Relaxed structures from a DFT study of the aqueous cleavage of the Si-Si bond of Si(OH)2-Si on an edge of a ten-atom cage cut from silicon and capped with H, as on a (100) face (a cluster model of silicon) by OH⁻; 3 further explicit waters

They can include metastable forms and fragments. Learned potentials proposed many of the starting structures.

The reactants' complex (23 H, 6 O and 10 Si atoms, charge -1, singlet), relaxed in B3LYP-D4 in a continuum of water:
39
pbc="F F F"
O -1.959 1.312 0.542
Si -0.398 1.189 0.181
O 0.34 2.658 -0.114
Si 0.889 0.268 1.939
Si 0.255 -1.957 2.33
Si 0.603 -3.254 0.405
Si 2.875 -3.174 -0.179
Si 3.505 -0.953 -0.601
Si 3.161 0.296 1.356
Si 2.192 -0.11 -2.355
Si -0.077 -0.149 -1.755
Si -0.663 -2.388 -1.371
O -2.873 0.692 2.954
O -1.144 4.268 -1.759
O -3.244 3.493 -0.203
O -3.866 0.034 -0.813
H -3.632 -0.905 -0.82
H -0.116 3.248 -0.766
H 0.708 1.045 3.204
H -1.186 -2.019 2.712
H 1.034 -2.539 3.459
H 0.206 -4.668 0.67
H 3.113 -4.011 -1.389
H 3.704 -3.736 0.926
H 4.948 -0.911 -0.98
H 3.614 1.699 1.139
H 4.003 -0.276 2.446
H 2.447 -0.927 -3.577
H 2.62 1.284 -2.663
H -0.879 0.363 -2.908
H -2.112 -2.501 -1.036
H -0.431 -3.221 -2.586
H -2.513 0.915 2.047
H -1.276 3.897 -2.645
H -1.979 4.059 -1.264
H -3.332 4.072 0.569
H -2.767 2.673 0.133
H -2.645 -0.239 3.084
H -3.124 0.476 -0.311

The products' complex (23 H, 6 O and 10 Si atoms, charge -1, singlet), relaxed in B3LYP-D4 in a continuum of water:
39
pbc="F F F"
O -0.606 4.28 1.439
Si -1.112 2.741 1.802
O -0.274 2.014 2.942
Si -1.057 1.441 -0.165
Si -2.435 -0.451 -0.003
Si -2.259 -1.893 -1.864
Si -0.818 -0.981 -3.476
Si 1.301 -0.634 -2.528
Si 1.143 0.79 -0.652
Si 2.162 -2.694 -1.811
Si 0.728 -3.565 -0.171
Si -1.382 -3.941 -1.128
O 2.332 2.331 2.855
O -2.705 3.055 2.203
O 2.122 4.373 1.068
O 0.062 -0.592 3.273
H 0.363 4.373 1.266
H 0.587 -2.561 0.92
H -1.547 2.181 -1.369
H -3.854 -0.012 0.128
H -2.107 -1.226 1.225
H -3.606 -2.114 -2.467
H -0.709 -1.904 -4.641
H -1.368 0.311 -3.974
H 2.209 -0.033 -3.549
H 1.732 0.092 0.525
H 1.98 1.999 -0.903
H 3.534 -2.507 -1.261
H 2.25 -3.662 -2.941
H 1.28 -4.813 0.425
H -1.231 -4.893 -2.265
H -2.304 -4.558 -0.134
H 1.335 2.177 2.901
H -3.229 2.295 2.496
H 2.695 1.52 2.469
H 2.326 4.032 0.184
H 2.315 3.617 1.682
H 0.237 -0.972 2.399
H -0.093 0.384 3.103

An intermediate (23 H, 6 O and 10 Si atoms, charge -1, singlet), relaxed in B3LYP-D4 in a continuum of water:
39
pbc="F F F"
O -0.071 -2.09 0.912
Si -1.069 -0.811 0.454
O -2.602 -1.09 -0.23
Si -0.139 -1.178 -1.843
Si 2.206 -1.14 -1.99
Si 2.968 0.983 -1.353
Si 2.192 2.55 -2.918
Si -0.147 2.431 -3.074
Si -0.803 0.243 -3.592
Si -1.043 2.926 -0.968
Si -0.303 1.435 0.69
Si 2.043 1.514 0.735
O 0.044 -3.258 3.593
O -1.759 -0.753 2.145
O -2.738 -3.033 3.208
O 0.092 -0.494 4.133
H -0.095 -2.398 1.842
H -3.325 -1.101 0.417
H -0.499 -2.551 -2.351
H 2.824 -2.148 -1.077
H 2.743 -1.439 -3.353
H 4.459 1.052 -1.285
H 2.804 2.277 -4.25
H 2.607 3.928 -2.523
H -0.629 3.423 -4.083
H -2.289 0.247 -3.76
H -0.242 -0.13 -4.927
H -2.533 2.893 -1.047
H -0.672 4.319 -0.581
H -0.735 2.067 1.982
H 2.553 0.562 1.767
H 2.509 2.871 1.147
H 0.181 -2.351 3.943
H -2.457 -2.183 2.774
H -2.392 -0.032 2.28
H -0.934 -3.347 3.559
H -3.059 -3.591 2.484
H 0.886 -0.099 3.743
H -0.576 -0.504 3.398

An intermediate (23 H, 6 O and 10 Si atoms, charge -1, singlet), relaxed in B3LYP-D4 in a continuum of water:
39
pbc="F F F"
O -1.514 3.247 1.51
Si -0.673 1.842 1.42
O 0.749 2.066 2.244
Si -0.227 1.31 -0.821
Si -2.151 0.412 -1.83
Si -2.222 -1.931 -1.887
Si -0.258 -2.612 -2.972
Si 1.54 -2.231 -1.517
Si 1.752 0.083 -1.174
Si 1.138 -3.42 0.468
Si -0.606 -2.414 1.688
Si -2.379 -2.944 0.23
O -0.11 5.325 0.479
O -1.632 0.739 2.172
O 2.264 4.02 0.99
O 1.885 -0.304 2.83
H 2.651 3.616 0.198
H 1.14 -0.886 2.545
H 0.017 2.631 -1.481
H -2.218 0.904 -3.238
H -3.347 0.962 -1.13
H -3.399 -2.306 -2.731
H -0.327 -4.064 -3.308
H -0.087 -1.874 -4.257
H 2.805 -2.679 -2.177
H 2.693 0.354 -0.049
H 2.387 0.657 -2.397
H 2.425 -3.401 1.235
H 0.969 -4.851 0.052
H -0.845 -3.519 2.703
H -2.576 -4.401 -0.069
H -3.697 -2.501 0.788
H 0.796 4.937 0.575
H -1.31 -0.202 2.116
H -0.256 5.389 -0.477
H 1.832 3.274 1.468
H -1.073 4.05 1.124
H 2.605 -0.516 2.214
H 1.258 1.239 2.467
